Relaxed structures from a DFT study of a free-standing 0.66 nm thick (100) film of CoSi (P213); 12 atomic layers, both faces Co/Si-terminated and cut 0.87 Å above the next Co/Si layer

They can include metastable forms, forms that only their symmetry keeps from distorting, and reference structures, such as a clean host or a free molecule. Many lattices were held, and may come from another functional.

A bulk crystal (CoSi), relaxed in r2SCAN with the lattice free:
{"group": "P2_13", "cell": {"a": 4.383}, "sites": [["Co", "4a", 0.1457, 0.8543, 0.3543], ["Si", "4a", 0.1564, 0.6564, 0.8436]]}

A bulk crystal (CoSi), relaxed in PBEsol with the lattice free:
{"group": "P2_13", "cell": {"a": 4.386}, "sites": [["Co", "4a", 0.1457, 0.8543, 0.3543], ["Si", "4a", 0.1566, 0.6566, 0.8434]]}

A bulk crystal (CoSi), relaxed in RPBE with the lattice free:
{"group": "P2_13", "cell": {"a": 4.454}, "sites": [["Co", "4a", 0.1451, 0.8549, 0.3549], ["Si", "4a", 0.1568, 0.6568, 0.8432]]}

A film (6 Co and 6 Si atoms), relaxed in PBEsol:
12
Lattice="4.3833 0 0 0 4.3833 0 0 0 20.3" pbc="T T F"
Si 1.468 2.818 7.609
Co 0.663 0.637 7.651
Si 2.863 0.694 8.235
Co 3.696 2.855 8.428
Si 0.677 1.53 9.748
Co 1.57 3.749 9.74
Co 2.814 1.557 10.56
Si 3.707 3.722 10.552
Co 0.688 0.663 11.872
Si 1.52 2.886 12.065
Co 3.72 2.828 12.649
Si 2.915 0.626 12.691

A film (6 Co and 6 Si atoms), relaxed in r2SCAN:
12
Lattice="4.3833 0 0 0 4.3833 0 0 0 20.3" pbc="T T F"
Co 0.663 0.633 7.649
Si 1.471 2.815 7.614
Si 2.86 0.693 8.229
Co 3.697 2.854 8.432
Si 0.679 1.534 9.746
Co 1.568 3.753 9.738
Co 2.815 1.562 10.562
Si 3.704 3.725 10.554
Co 0.686 0.663 11.868
Si 1.523 2.885 12.071
Si 2.912 0.623 12.686
Co 3.721 2.824 12.651

A film (6 Co and 6 Si atoms, net moment 2.9 μB), relaxed in r2SCAN:
12
Lattice="4.3833 0 0 0 4.3833 0 0 0 20.3" pbc="T T F"
Co 0.652 0.622 7.602
Si 1.48 2.822 7.577
Si 2.848 0.686 8.187
Co 3.711 2.839 8.442
Si 0.675 1.539 9.747
Co 1.585 3.775 9.724
Co 2.798 1.583 10.576
Si 3.708 3.731 10.553
Co 0.673 0.647 11.858
Si 1.535 2.878 12.113
Si 2.903 0.63 12.723
Co 3.731 2.813 12.698
